Relaxed structures from a DFT study of Ni on Ga's site at the threading screw (c-type) dislocation in GaN (P63mc)

They can include metastable forms and reference structures, such as a clean host or a free molecule. Learned potentials proposed many of the starting structures, and made any amorphous part.

The defect in the dipole's cell (Ga335N336Ni, net moment 3 μB), relaxed in r2SCAN:
672
Lattice="17.5781 -19.2567 2.5678 20.6375 19.2567 -2.5087 0 0 10.3674" pbc="T T T"
N 15.383 13.305 -1.395
N 16.967 10.537 -1.339
N 23.314 10.562 -1.303
N 24.896 13.328 -1.291
N 20.139 10.553 -1.242
N 18.546 13.315 -1.185
N 21.722 13.324 -1.158
N 23.292 16.093 -0.988
Ga 13.751 8.702 -0.92
Ga 26.522 8.727 -0.888
N 20.116 16.085 -0.941
Ga 15.346 11.458 -0.804
Ga 15.344 5.952 -0.66
Ga 24.923 5.985 -0.678
Ga 16.941 8.705 -0.685
Ga 23.33 8.727 -0.667
Ga 24.926 11.475 -0.732
Ga 20.135 8.718 -0.598
Ga 18.536 11.461 -0.617
Ga 21.731 11.47 -0.596
Ga 16.935 14.211 -0.568
Ga 18.541 5.965 -0.51
Ga 21.733 5.978 -0.512
Ga 20.127 14.213 -0.456
Ga 23.321 14.221 -0.507
Ga 16.953 3.214 -0.328
Ga 20.143 3.225 -0.278
Ga 23.325 3.243 -0.344
N 4.248 3.24 -0.25
Ga 18.518 16.956 -0.228
Ga 21.704 16.964 -0.22
Ga 12.197 0.462 0.019
Ga 15.385 0.468 -0.009
Ga 18.568 0.471 0.004
Ga 21.739 0.483 0.013
Ga 24.882 0.515 -0.009
N 32.808 3.207 0.008
N 7.495 3.23 0.058
N 9.263 0.388 0.234
Ga 2.632 2.288 0.234
Ga 23.385 -2.264 0.381
Ga 5.827 2.287 0.353
Ga 34.458 2.258 0.391
N 28.257 -3.165 0.478
Ga 13.825 -2.283 0.48
N 9.052 5.951 0.5
N 31.229 5.962 0.475
Ga 26.568 -2.239 0.613
N 29.582 3.205 0.645
Ga 31.254 2.237 0.654
N 10.62 8.706 0.692
N 29.657 8.728 0.735
Ga 24.982 -5.016 0.78
N 8.948 -3.146 0.775
N 10.739 3.215 0.806
N 7.43 -5.927 0.919
Ga 12.243 -5.023 0.907
Ga 10.634 -2.244 0.937
Ga 9.05 2.386 0.871
Ga 7.394 5.033 0.871
Ga 32.87 5.013 0.852
N 28.066 5.962 0.929
N 12.222 5.946 0.97
N 13.793 8.699 1.036
Ga 10.65 -7.772 1.14
Ga 26.57 -7.78 1.076
Ga 8.987 7.781 1.147
N 26.487 8.729 1.067
N 15.392 11.442 1.149
Ga 28.156 -4.997 1.179
N 31.402 -3.141 1.156
N 24.9 11.495 1.224
N 5.813 -3.165 1.316
N 26.497 3.172 1.339
Ga 29.713 5.017 1.313
N 15.372 5.922 1.297
N 24.905 5.954 1.277
N 16.965 8.689 1.27
N 23.315 8.72 1.287
N 18.553 11.466 1.336
Ga 29.742 -7.784 1.44
Ga 9.063 -4.985 1.362
N 13.8 3.138 1.437
Ga 10.583 5.025 1.389
N 18.552 5.934 1.446
N 21.731 5.948 1.443
N 20.139 8.707 1.356
N 21.726 11.48 1.358
N 16.977 14.229 1.386
N 23.309 14.252 1.448
Ga 7.478 -7.772 1.497
N 34.526 -3.168 1.531
Ga 29.747 -2.197 1.517
Ga 12.164 7.788 1.534
Ga 28.116 7.8 1.544
N 20.138 14.237 1.498
N 16.972 3.166 1.63
N 23.333 3.183 1.613
Ga 13.757 10.538 1.643
Ga 31.334 -5.019 1.661
N 7.162 -0.371 1.663
N 28.254 0.359 1.717
N 20.154 3.179 1.678
Ga 26.523 10.564 1.715
N 18.545 16.993 1.726
N 21.711 17.002 1.735
Ga 5.876 -5.032 1.785
N 4.163 -0.391 1.808
Ga 28.129 2.294 1.84
Ga 26.53 5.054 1.814
Ga 15.347 7.784 1.837
Ga 24.931 7.809 1.847
Ga 15.369 13.257 1.835
Ga 7.396 -2.253 1.889
N 1.022 -0.409 1.859
N 32.879 -0.366 1.886
N 36.066 -0.411 1.933
N 15.414 0.395 1.947
Ga 13.751 5.029 1.866
Ga 16.95 10.528 1.891
Ga 23.334 10.559 1.927
Ga 24.929 13.318 1.937
N 12.251 0.29 1.975
N 18.589 0.419 1.96
N 21.775 0.425 1.971
N 24.978 0.414 1.954
Ga 18.544 7.792 1.996
Ga 21.738 7.805 2.001
Ga 20.139 10.548 1.988
Ga 18.541 13.288 2.044
N 29.539 -0.279 2.055
Ga 12.23 2.22 2.053
Ga 16.949 5.043 2.096
Ga 23.338 5.06 2.083
Ga 21.733 13.302 2.071
Ga 4.248 -2.28 2.189
Ga 32.913 -2.287 2.164
N 2.619 2.351 2.19
Ga 20.145 5.052 2.162
Ga 23.321 16.057 2.24
N 15.395 -16.032 2.31
N 18.609 -16.024 2.253
N 17.017 -2.337 2.277
N 20.209 -2.326 2.26
N 23.414 -2.322 2.34
Ga 8.805 0.344 2.308
Ga 15.381 2.289 2.316
Ga 24.94 2.314 2.282
N 5.805 2.38 2.303
Ga 20.126 16.041 2.288
N 13.837 -2.361 2.432
Ga 18.563 2.3 2.396
Ga 21.751 2.309 2.395
N 34.445 2.342 2.351
N 17 -13.291 2.504
N 20.211 -13.285 2.51
N 18.614 -5.071 2.483
N 21.813 -5.062 2.531
N 18.608 -10.55 2.605
N 17.01 -7.814 2.629
N 20.213 -7.807 2.615
N 15.418 -5.081 2.583
N 26.648 -2.338 2.591
Ga 2.6 0.462 2.592
Ga 5.716 0.474 2.585
N 31.232 2.423 2.644
N 13.788 -13.295 2.655
N 23.425 -13.289 2.69
N 15.402 -10.555 2.684
N 21.815 -10.545 2.682
N 25.011 -5.049 2.736
Ga 17.006 -0.453 2.698
Ga 20.183 -0.445 2.701
Ga 23.372 -0.432 2.729
Ga 26.579 -0.427 2.75
Ga 34.483 0.442 2.704
Ga 31.37 0.546 2.704
Ga 37.655 0.452 2.674
Ga 17.014 -16.976 2.806
N 13.812 -7.817 2.794
N 23.414 -7.8 2.753
Ga 13.845 -0.459 2.751
N 8.965 2.271 2.827
N 7.423 5.061 2.825
N 32.848 5.076 2.808
N 12.199 -10.541 2.91
N 25.017 -10.549 2.914
N 12.232 -5.092 2.859
N 10.679 -2.422 2.897
N 26.603 -7.797 3.032
Ga 18.616 -3.201 2.976
Ga 21.804 -3.189 3.012
Ga 4.202 3.213 2.976
Ga 15.416 -14.23 3.127
Ga 18.607 -14.222 3.061
Ga 21.793 -14.22 3.147
N 10.609 -7.773 3.098
N 28.202 -5.061 3.137
Ga 15.444 -3.211 3.065
Ga 10.717 -0.535 3.106
N 9.033 7.769 3.105
Ga 17.016 -11.473 3.237
Ga 20.202 -11.466 3.239
Ga 17.028 -5.962 3.202
Ga 20.209 -5.952 3.18
Ga 25.003 -3.166 3.185
Ga 32.876 3.198 3.23
Ga 15.43 -8.722 3.341
Ga 18.614 -8.713 3.255
Ga 21.798 -8.706 3.321
Ga 23.392 -5.941 3.308
N 9.01 -4.992 3.323
Ga 7.378 3.18 3.27
N 29.633 5.031 3.274
Ga 13.827 -11.474 3.387
Ga 23.385 -11.467 3.4
N 29.787 -7.798 3.396
Ga 13.853 -5.975 3.382
Ga 12.302 -3.241 3.363
N 10.628 4.973 3.351
Ga 24.976 -8.71 3.535
N 7.434 -7.756 3.455
N 29.935 -2.486 3.466
N 12.205 7.754 3.492
N 28.069 7.794 3.501
Ga 12.239 -8.707 3.569
Ga 26.559 -5.95 3.601
N 31.419 -5.086 3.619
N 13.791 10.531 3.599
Ga 10.651 -11.471 3.681
Ga 10.655 -5.935 3.725
N 5.845 -4.981 3.743
Ga 28.194 -3.233 3.697
Ga 8.98 5.927 3.725
Ga 31.29 5.943 3.701
N 26.488 10.563 3.671
N 7.428 -2.172 3.848
N 27.959 2.248 3.795
N 13.797 4.987 3.824
N 26.463 5.04 3.77
N 15.377 7.765 3.793
N 24.897 7.801 3.802
N 16.966 10.537 3.844
N 15.379 13.302 3.787
Ga 9.064 -8.697 3.9
Ga 28.152 -8.711 3.865
Ga 29.631 3.209 3.88
N 18.553 7.781 3.949
Ga 10.574 8.702 3.92
N 20.138 10.553 3.942
N 23.313 10.562 3.881
N 24.895 13.328 3.893
Ga 29.753 -5.967 4.021
Ga 9.079 -3.166 3.98
N 12.242 2.178 3.998
Ga 10.566 3.139 3.999
N 23.306 5.039 4.036
N 21.725 7.795 3.954
Ga 29.703 8.718 3.962
N 18.544 13.315 3.998
N 21.72 13.324 4.026
Ga 7.478 -5.931 4.146
N 32.989 -2.263 4.111
N 4.253 -2.233 4.146
Ga 29.729 -0.71 4.122
N 16.967 5.013 4.05
N 20.14 5.028 4.115
N 24.874 2.283 4.233
Ga 12.155 5.934 4.197
Ga 28.108 5.97 4.158
N 20.109 16.085 4.244
N 23.289 16.093 4.196
N 15.383 2.247 4.27
N 18.559 2.266 4.35
N 21.728 2.276 4.348
Ga 13.75 8.702 4.264
Ga 26.522 8.727 4.296
Ga 31.394 -3.309 4.388
Ga 15.345 11.457 4.382
Ga 5.895 -3.176 4.541
N 2.643 0.501 4.545
N 5.847 0.535 4.518
Ga 15.344 5.951 4.524
Ga 24.923 5.986 4.506
Ga 16.941 8.705 4.499
Ga 23.33 8.727 4.517
Ga 24.925 11.476 4.452
N 37.67 0.49 4.628
Ga 26.507 3.251 4.566
Ga 20.135 8.718 4.586
Ga 18.535 11.461 4.566
Ga 21.731 11.47 4.588
Ga 16.93 14.209 4.615
N 13.777 -0.508 4.708
N 16.977 -0.49 4.653
N 20.159 -0.482 4.655
N 23.315 -0.478 4.681
N 26.402 -0.478 4.71
N 31.308 0.406 4.657
N 34.49 0.479 4.657
Ga 13.743 3.201 4.659
Ga 18.541 5.965 4.674
Ga 21.732 5.979 4.672
Ga 20.125 14.213 4.729
Ga 23.32 14.221 4.677
N 17.005 -16.918 4.763
Ga 34.518 -3.229 4.76
Ga 23.324 3.244 4.84
N 18.601 -3.227 4.931
Ga 7.505 -0.403 4.902
Ga 28.011 0.504 4.925
N 4.248 3.241 4.934
Ga 16.953 3.214 4.856
Ga 20.143 3.226 4.906
N 18.604 -14.175 5.015
N 15.393 -3.232 5.022
N 21.806 -3.221 4.969
Ga 4.256 -0.449 5.041
Ga 18.504 16.954 4.954
Ga 21.699 16.964 4.964
N 15.405 -14.182 5.083
N 21.802 -14.166 5.1
N 20.214 -5.963 5.135
N 25.018 -3.216 5.146
Ga 1.055 -0.462 5.087
Ga 32.891 -0.514 5.1
N 10.464 -0.405 5.087
N 17.006 -11.443 5.191
N 20.209 -11.438 5.192
N 18.611 -8.704 5.208
N 17.006 -5.968 5.156
Ga 36.084 -0.477 5.158
Ga 12.197 0.462 5.203
Ga 15.384 0.468 5.175
Ga 18.567 0.471 5.188
Ga 21.738 0.483 5.197
Ga 24.879 0.515 5.174
N 7.495 3.231 5.242
N 32.809 3.207 5.192
N 13.804 -11.445 5.343
N 15.405 -8.706 5.295
N 21.817 -8.703 5.275
N 13.796 -5.964 5.339
N 23.421 -5.962 5.264
N 12.167 -3.206 5.327
N 23.412 -11.447 5.355
N 9.263 0.388 5.418
Ga 2.632 2.288 5.418
Ga 15.417 -16.061 5.537
Ga 18.602 -16.051 5.481
N 12.199 -8.704 5.526
N 25.018 -8.715 5.492
Ga 17.008 -2.284 5.506
Ga 20.195 -2.278 5.488
Ga 5.828 2.287 5.537
N 10.607 -11.466 5.638
N 26.621 -5.955 5.56
Ga 23.383 -2.264 5.565
Ga 34.458 2.256 5.575
Ga 17.012 -13.303 5.733
Ga 20.195 -13.295 5.739
N 10.591 -5.936 5.685
Ga 18.611 -5.035 5.713
N 28.248 -3.169 5.657
Ga 13.825 -2.283 5.664
N 9.053 5.952 5.684
N 31.229 5.961 5.659
Ga 18.608 -10.545 5.835
N 28.199 -8.725 5.823
Ga 20.205 -7.787 5.845
Ga 15.426 -5.039 5.813
Ga 21.799 -5.028 5.76
Ga 26.562 -2.239 5.796
Ga 31.255 2.232 5.832
N 29.583 3.202 5.828
Ga 13.832 -13.303 5.882
Ga 23.378 -13.301 5.916
Ga 15.424 -10.548 5.913
Ga 21.794 -10.542 5.911
N 9.02 -8.701 5.857
Ga 17.019 -7.792 5.859
N 10.621 8.708 5.876
N 29.657 8.728 5.919
Ga 13.833 -7.792 6.024
Ga 23.392 -7.785 5.981
N 29.79 -5.953 5.978
Ga 24.981 -5.016 5.964
N 8.947 -3.146 5.959
N 10.739 3.215 5.99
Ga 32.87 5.012 6.036
Ga 24.98 -10.552 6.141
Ga 12.238 -10.547 6.137
N 7.43 -5.926 6.103
Ga 12.243 -5.023 6.09
Ga 10.633 -2.244 6.121
Ga 9.051 2.386 6.055
Ga 7.394 5.033 6.055
N 28.067 5.96 6.113
N 12.222 5.947 6.154
N 13.793 8.702 6.22
Ga 10.65 -7.771 6.324
Ga 26.569 -7.781 6.26
N 31.367 -3.167 6.317
Ga 8.987 7.781 6.331
N 26.487 8.729 6.251
N 15.391 11.449 6.335
Ga 28.152 -5 6.362
N 24.9 11.495 6.407
Ga 9.063 -4.985 6.546
N 5.812 -3.164 6.5
N 26.499 3.17 6.523
Ga 29.714 5.014 6.495
N 15.372 5.923 6.481
N 24.905 5.953 6.461
N 16.964 8.691 6.454
N 20.139 8.707 6.54
N 23.315 8.72 6.471
N 18.554 11.466 6.52
N 21.726 11.48 6.542
Ga 29.74 -7.785 6.625
N 13.8 3.138 6.621
Ga 10.583 5.026 6.572
N 18.552 5.935 6.629
N 21.731 5.948 6.626
N 16.978 14.229 6.568
N 23.309 14.252 6.631
Ga 7.478 -7.772 6.681
N 34.5 -3.167 6.719
Ga 29.729 -2.206 6.701
Ga 12.164 7.79 6.717
Ga 28.116 7.799 6.728
N 20.138 14.237 6.682
N 7.162 -0.371 6.847
N 16.972 3.167 6.813
N 23.334 3.183 6.797
Ga 13.757 10.543 6.826
Ga 31.323 -5.034 6.859
N 28.251 0.35 6.909
N 20.154 3.18 6.862
Ga 26.523 10.564 6.899
N 18.542 16.993 6.907
N 21.711 17.001 6.918
Ga 5.876 -5.032 6.969
N 1.02 -0.41 7.042
N 4.162 -0.391 6.992
Ga 28.131 2.29 7.024
Ga 26.531 5.052 6.998
Ga 15.346 7.785 7.021
Ga 24.931 7.809 7.031
Ga 15.363 13.273 7.02
Ga 7.395 -2.253 7.073
N 32.867 -0.391 7.073
N 36.062 -0.413 7.116
N 15.414 0.395 7.131
N 18.589 0.419 7.144
N 24.978 0.413 7.138
Ga 13.751 5.029 7.05
Ga 16.949 10.532 7.075
Ga 23.334 10.559 7.11
Ga 24.929 13.317 7.121
N 29.534 -0.292 7.235
N 12.251 0.291 7.158
N 21.775 0.426 7.155
Ga 12.23 2.22 7.237
Ga 18.543 7.793 7.18
Ga 21.738 7.805 7.184
Ga 20.139 10.548 7.172
Ga 18.541 13.288 7.227
Ga 16.949 5.043 7.28
Ga 20.145 5.052 7.345
Ga 23.338 5.059 7.267
Ga 21.733 13.302 7.255
N 18.609 -16.024 7.437
Ga 4.246 -2.28 7.373
N 20.209 -2.326 7.444
Ga 32.865 -2.316 7.37
N 2.619 2.351 7.374
Ga 23.32 16.057 7.423
N 15.395 -16.032 7.494
N 17.017 -2.337 7.461
N 23.413 -2.322 7.524
Ga 8.805 0.344 7.492
Ga 15.381 2.289 7.5
Ga 24.94 2.313 7.465
N 34.441 2.335 7.534
N 5.805 2.38 7.487
Ga 20.124 16.041 7.47
N 13.836 -2.361 7.616
Ga 18.563 2.301 7.579
Ga 21.751 2.309 7.579
N 17 -13.291 7.688
N 20.211 -13.285 7.694
N 18.613 -5.071 7.667
N 21.812 -5.063 7.715
N 13.788 -13.296 7.839
N 18.608 -10.55 7.789
N 17.01 -7.814 7.813
N 20.213 -7.807 7.799
N 15.418 -5.081 7.766
N 26.646 -2.339 7.774
Ga 2.599 0.461 7.776
Ga 5.716 0.474 7.769
N 31.23 2.415 7.823
N 23.425 -13.288 7.874
N 15.402 -10.555 7.868
N 21.816 -10.546 7.866
N 23.414 -7.8 7.936
N 25.011 -5.049 7.919
Ga 13.845 -0.459 7.935
Ga 17.005 -0.453 7.882
Ga 20.183 -0.445 7.885
Ga 23.371 -0.432 7.913
Ga 26.575 -0.43 7.936
Ga 34.475 0.432 7.884
Ga 37.651 0.45 7.857
Ga 31.365 0.538 7.887
Ga 17.015 -16.976 7.99
N 13.812 -7.818 7.978
N 12.232 -5.092 8.043
N 8.965 2.271 8.011
N 7.423 5.061 8.009
N 32.847 5.073 7.992
N 12.199 -10.541 8.093
N 25.017 -10.549 8.098
N 10.679 -2.422 8.081
Ga 18.607 -14.222 8.244
N 26.603 -7.795 8.216
Ga 15.444 -3.211 8.249
Ga 18.616 -3.201 8.16
Ga 21.804 -3.189 8.196
Ga 4.202 3.213 8.16
Ga 15.416 -14.231 8.311
Ga 21.794 -14.22 8.33
N 10.609 -7.773 8.281
N 28.202 -5.058 8.321
Ga 10.717 -0.535 8.289
N 9.033 7.769 8.289
Ga 17.016 -11.473 8.421
Ga 20.202 -11.466 8.423
Ga 18.614 -8.713 8.439
Ga 17.027 -5.962 8.386
Ga 20.209 -5.952 8.364
Ga 25.003 -3.167 8.37
Ga 32.874 3.193 8.413
Ga 15.43 -8.722 8.524
Ga 21.798 -8.706 8.504
Ga 23.392 -5.941 8.492
N 9.01 -4.992 8.507
Ga 12.302 -3.241 8.546
Ga 7.378 3.18 8.454
N 10.628 4.973 8.534
N 29.634 5.029 8.456
Ga 13.827 -11.474 8.571
Ga 23.386 -11.466 8.584
N 7.434 -7.756 8.639
N 29.786 -7.792 8.582
Ga 13.853 -5.976 8.566
Ga 24.977 -8.709 8.719
N 29.952 -2.487 8.652
N 12.206 7.755 8.676
N 28.069 7.793 8.685
Ga 12.239 -8.707 8.753
Ga 26.56 -5.948 8.785
N 31.416 -5.083 8.796
N 13.793 10.532 8.782
Ga 10.65 -11.471 8.864
Ga 10.655 -5.935 8.909
N 5.845 -4.981 8.927
Ga 28.204 -3.231 8.885
Ga 8.98 5.928 8.908
Ga 31.29 5.942 8.884
N 26.489 10.563 8.855
Ga 28.152 -8.709 9.049
N 7.428 -2.172 9.032
N 27.962 2.246 8.979
N 13.797 4.987 9.008
N 26.464 5.038 8.953
N 15.378 7.766 8.977
N 24.897 7.801 8.985
Ga 9.064 -8.697 9.084
Ga 29.633 3.209 9.065
N 18.553 7.781 9.133
N 21.726 7.795 9.137
Ga 10.574 8.703 9.103
Ga 29.703 8.718 9.146
Ga 29.755 -5.955 9.212
Ga 9.079 -3.166 9.163
N 12.242 2.178 9.181
Ga 10.566 3.14 9.183
N 16.967 5.013 9.234
N 23.306 5.039 9.22
Ga 7.478 -5.931 9.33
N 32.981 -2.258 9.319
N 4.253 -2.233 9.329
Ga 29.751 -0.721 9.335
N 20.14 5.028 9.299
Ga 28.108 5.97 9.342
N 24.875 2.282 9.416
Ga 12.155 5.934 9.38
N 15.383 2.248 9.454
N 18.559 2.265 9.534
N 21.728 2.276 9.532
Ni 31.391 -3.31 9.587
Ga 5.895 -3.176 9.724
N 2.642 0.501 9.729
N 5.847 0.535 9.701
Ga 26.508 3.251 9.75
N 16.978 -0.49 9.837
N 20.16 -0.482 9.839
N 31.307 0.414 9.844
N 34.492 0.482 9.838
N 37.669 0.49 9.812
Ga 13.743 3.201 9.843
N 17.004 -16.919 9.947
Ga 34.515 -3.233 9.943
N 13.777 -0.508 9.891
N 23.317 -0.478 9.865
N 26.408 -0.478 9.895
N 18.601 -3.227 10.115
Ga 7.505 -0.403 10.086
Ga 28.016 0.506 10.103
N 18.604 -14.176 10.199
N 15.394 -3.232 10.205
N 21.808 -3.221 10.153
Ga 4.256 -0.449 10.225
N 15.403 -14.185 10.267
N 21.802 -14.166 10.284
N 17.006 -5.968 10.34
N 20.214 -5.963 10.318
N 25.021 -3.215 10.33
Ga 1.054 -0.462 10.271
Ga 32.89 -0.505 10.286
Ga 36.082 -0.477 10.341
N 10.464 -0.405 10.27
N 17.006 -11.444 10.375
N 20.209 -11.438 10.376
N 18.611 -8.704 10.392
N 23.422 -5.961 10.448
N 13.804 -11.446 10.526
N 23.412 -11.447 10.539
N 15.405 -8.707 10.479
N 21.817 -8.703 10.459
N 13.797 -5.964 10.523
N 12.167 -3.206 10.51
Ga 15.414 -16.065 10.72
Ga 18.6 -16.052 10.665
N 12.199 -8.704 10.71
N 25.019 -8.715 10.675
N 26.624 -5.953 10.744
Ga 17.008 -2.284 10.689
Ga 20.196 -2.279 10.671
N 10.608 -11.467 10.821
Ga 17.011 -13.305 10.916
Ga 20.194 -13.296 10.923
N 10.591 -5.936 10.869
Ga 18.612 -5.035 10.896
Ga 21.8 -5.028 10.944
Ga 18.607 -10.545 11.019
N 9.021 -8.701 11.041
N 28.201 -8.724 11.006
Ga 17.019 -7.792 11.043
Ga 20.205 -7.787 11.028
Ga 15.426 -5.039 10.996
Ga 13.831 -13.305 11.065
Ga 23.378 -13.301 11.1
Ga 15.423 -10.549 11.097
Ga 21.794 -10.542 11.095
Ga 13.833 -7.793 11.208
Ga 23.392 -7.784 11.165
N 29.797 -5.948 11.168
Ga 24.98 -10.551 11.325
Ga 12.238 -10.547 11.32
